Relaxed point defects in SnSb3Nb4Os4 (P-43m)

Each is one defect in a periodic cell, named by the atoms that it adds and removes. Nearby atoms may have rearranged, and its site needn't be the most stable one. Unless it was free, the lattice is the bulk crystal's, which may come from another functional.

One Nb vacancy (Nb15Os16Sb12Sn4), relaxed in r2SCAN:
47
Lattice="6.205 -6.205 -6.205 6.205 6.205 -6.205 6.205 6.205 6.205" pbc="T T T"
Sb 9.307 0 -9.307
Os 10.847 1.546 -7.751
Nb 6.221 -3.061 -6.189
Nb 9.266 -0.016 -6.189
Sb 9.307 3.102 -6.205
Nb 12.426 3.061 -6.221
Os 7.751 1.563 -4.659
Os 10.864 4.642 -4.659
Os 4.659 4.659 -4.642
Nb 3.102 -3.102 -3.102
Sb 6.183 -3.102 -3.102
Sb 3.102 0 -3.102
Nb 6.221 -0.016 -3.144
Sb 9.307 0.022 -3.102
Nb 3.102 3.102 -3.102
Sb 6.205 3.102 -3.102
Nb 9.307 3.102 -3.102
Sb 12.41 3.102 -3.102
Nb 6.221 6.221 -3.061
Sb 9.307 6.183 -3.102
Nb 12.394 6.221 -3.144
Os 7.817 -1.612 -1.612
Os 4.659 1.546 -1.563
Os 13.956 4.659 -1.563
Os 10.798 7.817 -1.612
Os 1.563 -1.546 -1.546
Os 10.864 1.563 -1.546
Os 7.751 4.642 -1.546
Sn 6.257 -0.052 -0.052
Sn 12.358 6.257 -0.052
Nb 3.144 0.016 0.016
Nb 9.349 -0.016 -0.016
Sb 3.102 3.102 -0.022
Nb 6.189 3.061 0.016
Sb 9.307 3.102 0
Nb 9.266 6.221 -0.016
Sb 9.307 9.307 0.022
Nb 12.394 9.349 -0.016
Sn 0.052 0.052 0.052
Sn 6.153 6.153 0.052
Os 7.768 1.546 1.546
Os 10.847 4.659 1.546
Os 1.612 1.612 1.612
Os 4.593 4.593 1.612
Os 7.751 7.751 1.563
Sb 6.227 3.102 3.102
Nb 6.189 6.189 3.144
